Relaxed structures from a DFT study of NH3 adsorbed on β-Si3N4(0001) with 6.0 Si-H and 6.0 NH per nm²

They can include metastable forms and reference structures, such as a clean host or a free molecule. Learned potentials proposed many of the starting structures, and made any amorphous part.

A slab (H39N61Si45), relaxed in r2SCAN+rVV10 with the first 60 atoms held:
145
Lattice="13.1581 0 0 -6.5791 11.3953 0 0 0 25" pbc="T T F"
H 10.907 0.976 5
H 6.859 1.361 5
H 1.971 1.461 5
H 4.328 4.775 5
H 0.28 5.159 5
H 8.55 5.26 5
H -2.251 8.573 5
H 6.859 8.957 5
H 1.971 9.058 5
H 4.546 1.866 5.36
H -0.657 2.727 5.36
H 9.268 3.005 5.359
H -2.033 5.664 5.36
H 5.922 6.525 5.36
H 2.689 6.803 5.359
H 4.546 9.463 5.36
H -0.657 10.323 5.36
H -3.89 10.602 5.359
N 8.772 0 6.197
Si 10.487 0.212 6.197
Si 7.731 1.379 6.197
Si 1.52 2.207 6.197
N -0.203 2.392 6.197
N 4.609 2.426 6.197
N 8.752 2.779 6.197
N 2.193 3.798 6.197
Si 3.908 4.011 6.197
Si 1.152 5.177 6.197
Si 8.099 6.006 6.197
N -1.97 6.225 6.197
N 6.376 6.191 6.197
N 2.173 6.577 6.197
N -4.386 7.597 6.197
Si -2.672 7.809 6.197
Si 7.731 8.975 6.197
Si 1.52 9.804 6.197
N -0.203 9.989 6.197
N 4.609 10.023 6.197
N -4.406 10.375 6.197
N 4.386 0 7.649
N 10.985 1.02 7.649
N 1.97 1.372 7.649
N 6.782 1.406 7.649
Si 5.059 1.591 7.649
Si -1.152 2.42 7.649
Si 9.251 3.586 7.649
N -2.193 3.799 7.649
N 4.406 4.818 7.649
N 0.203 5.205 7.649
N 8.549 5.171 7.649
Si -1.52 5.389 7.649
Si 5.427 6.218 7.649
Si 2.672 7.384 7.649
N 4.386 7.597 7.649
N -2.173 8.617 7.649
N 1.97 8.969 7.649
N 6.782 9.003 7.649
Si 5.059 9.188 7.649
Si -1.152 10.017 7.649
Si -3.908 11.183 7.649
N 8.771 -0.001 9.114
Si 10.488 0.2 9.094
Si 7.739 1.386 9.094
Si 1.509 2.211 9.095
N -0.219 2.393 9.103
N 4.617 2.414 9.101
N 8.761 2.792 9.103
N 2.194 3.798 9.113
Si 3.911 3.998 9.096
Si 1.162 5.184 9.094
Si 8.087 6.011 9.094
N -1.963 6.211 9.103
N 6.359 6.192 9.105
N 2.183 6.59 9.105
N -4.387 7.598 9.113
Si -2.669 7.798 9.094
Si 7.739 8.985 9.095
Si 1.507 9.807 9.095
N -0.218 9.988 9.101
N 4.616 10.008 9.105
N -4.399 10.389 9.101
N 10.962 1.02 10.534
N 1.974 1.386 10.535
N 6.792 1.396 10.534
N 4.392 4.809 10.541
N 0.215 5.186 10.534
N 8.56 5.191 10.534
N -2.188 8.614 10.534
N 1.969 8.986 10.541
N 6.797 8.995 10.541
Si 5.075 1.588 10.564
Si -1.164 2.404 10.566
Si 9.243 3.604 10.566
Si -1.501 5.387 10.566
Si 5.417 6.201 10.571
Si 2.661 7.402 10.571
Si 5.08 9.188 10.571
Si -1.163 10.005 10.564
Si -3.913 11.198 10.564
N 4.386 0 10.657
N -2.193 3.799 10.679
N 4.386 7.597 10.685
Si 10.471 0.253 12.007
Si 7.701 1.356 12.007
Si 1.553 2.193 12.007
N -0.151 2.367 11.952
N 4.59 2.466 11.957
N 8.703 2.745 11.952
Si 3.899 4.033 12.011
Si 1.125 5.144 12.007
Si 8.141 5.999 12.007
N 6.435 6.166 11.955
N -1.974 6.284 11.952
N 2.122 6.537 11.954
Si -2.677 7.846 12.007
Si 7.715 8.957 12.011
Si 1.543 9.8 12.011
N -0.159 9.985 11.957
N 4.6 10.087 11.954
N -4.431 10.339 11.957
N 8.768 0.003 12.163
N 2.192 3.793 12.164
N -4.382 7.599 12.164
H 4.448 1.85 12.751
H -0.606 2.696 12.793
H 9.217 2.975 12.792
H -2.032 5.724 12.792
H 5.982 6.504 12.794
H 2.642 6.76 12.793
H 4.535 9.527 12.794
H -0.623 10.412 12.753
H -3.829 10.527 12.753
H 10.943 1.04 13.17
H 1.985 1.393 13.174
H 6.792 1.382 13.174
H 4.37 4.823 13.173
H 0.207 5.159 13.17
H 8.587 5.197 13.17
H -2.2 8.621 13.174
H 1.992 8.997 13.173
H 6.796 8.97 13.173
N 4.376 0.008 14.46
H 3.56 0.473 14.844
H 5.187 0.483 14.842
H -2.196 10.466 14.846

A slab (H39N61Si45), relaxed in r2SCAN+rVV10 with the first 60 atoms held:
145
Lattice="13.1581 0 0 -6.5791 11.3953 0 0 0 25" pbc="T T F"
H 10.907 0.976 5
H 6.859 1.361 5
H 1.971 1.461 5
H 4.328 4.775 5
H 0.28 5.159 5
H 8.55 5.26 5
H -2.251 8.573 5
H 6.859 8.957 5
H 1.971 9.058 5
H 4.546 1.866 5.36
H -0.657 2.727 5.36
H 9.268 3.005 5.359
H -2.033 5.664 5.36
H 5.922 6.525 5.36
H 2.689 6.803 5.359
H 4.546 9.463 5.36
H -0.657 10.323 5.36
H -3.89 10.602 5.359
N 8.772 0 6.197
Si 10.487 0.212 6.197
Si 7.731 1.379 6.197
Si 1.52 2.207 6.197
N -0.203 2.392 6.197
N 4.609 2.426 6.197
N 8.752 2.779 6.197
N 2.193 3.798 6.197
Si 3.908 4.011 6.197
Si 1.152 5.177 6.197
Si 8.099 6.006 6.197
N -1.97 6.225 6.197
N 6.376 6.191 6.197
N 2.173 6.577 6.197
N -4.386 7.597 6.197
Si -2.672 7.809 6.197
Si 7.731 8.975 6.197
Si 1.52 9.804 6.197
N -0.203 9.989 6.197
N 4.609 10.023 6.197
N -4.406 10.375 6.197
N 4.386 0 7.649
N 10.985 1.02 7.649
N 1.97 1.372 7.649
N 6.782 1.406 7.649
Si 5.059 1.591 7.649
Si -1.152 2.42 7.649
Si 9.251 3.586 7.649
N -2.193 3.799 7.649
N 4.406 4.818 7.649
N 0.203 5.205 7.649
N 8.549 5.171 7.649
Si -1.52 5.389 7.649
Si 5.427 6.218 7.649
Si 2.672 7.384 7.649
N 4.386 7.597 7.649
N -2.173 8.617 7.649
N 1.97 8.969 7.649
N 6.782 9.003 7.649
Si 5.059 9.188 7.649
Si -1.152 10.017 7.649
Si -3.908 11.183 7.649
N 8.772 0.001 9.114
Si 10.489 0.201 9.095
Si 7.739 1.388 9.095
Si 1.507 2.21 9.095
N -0.218 2.391 9.101
N 4.616 2.411 9.105
N 8.759 2.792 9.1
N 2.192 3.798 9.113
Si 3.909 3.998 9.094
Si 1.16 5.185 9.094
Si 8.088 6.01 9.094
N -1.962 6.212 9.101
N 6.36 6.191 9.103
N 2.182 6.59 9.103
N -4.385 7.597 9.113
Si -2.668 7.797 9.095
Si 7.741 8.983 9.094
Si 1.508 9.809 9.094
N -0.22 9.991 9.105
N 4.616 10.009 9.103
N -4.397 10.389 9.105
N 10.97 1.017 10.534
N 1.969 1.389 10.541
N 6.797 1.399 10.541
N 4.383 4.818 10.534
N 0.213 5.194 10.534
N 8.553 5.185 10.534
N -2.188 8.608 10.541
N 1.981 8.989 10.534
N 6.794 8.984 10.534
Si 5.08 1.591 10.571
Si -1.163 2.408 10.564
Si 9.245 3.601 10.564
Si -1.504 5.386 10.564
Si 5.415 6.203 10.566
Si 2.663 7.402 10.566
Si 5.079 9.186 10.566
Si -1.162 9.999 10.571
Si -3.918 11.2 10.571
N 4.386 0 10.685
N -2.193 3.799 10.657
N 4.386 7.597 10.679
Si 10.481 0.249 12.007
Si 7.715 1.36 12.011
Si 1.543 2.203 12.011
N -0.159 2.388 11.957
N 4.6 2.491 11.955
N 8.727 2.742 11.957
Si 3.892 4.051 12.007
Si 1.122 5.154 12.007
Si 8.133 5.992 12.007
N 6.428 6.165 11.952
N -1.989 6.265 11.957
N 2.124 6.544 11.952
Si -2.68 7.832 12.011
Si 7.704 8.942 12.007
Si 1.562 9.798 12.007
N -0.144 9.964 11.955
N 4.605 10.082 11.952
N -4.457 10.336 11.954
N 8.777 0.003 12.164
N 2.188 3.801 12.164
N 8.772 7.592 12.164
H 4.534 1.929 12.793
H -0.623 2.814 12.753
H 9.328 2.931 12.753
H -2.128 5.649 12.752
H 5.973 6.495 12.792
H 2.637 6.774 12.792
H 4.547 9.523 12.792
H -0.596 10.302 12.794
H -3.938 10.558 12.793
H 10.959 1.024 13.174
H 1.992 1.401 13.173
H 6.796 1.373 13.173
H 4.364 4.838 13.17
H 0.213 5.18 13.174
H 8.564 5.191 13.174
H -2.209 8.622 13.173
H 2.008 8.995 13.17
H 6.786 8.957 13.17
N 10.953 3.805 14.463
H -1.392 4.272 14.849
H 10.14 4.278 14.844
H 10.949 2.867 14.851
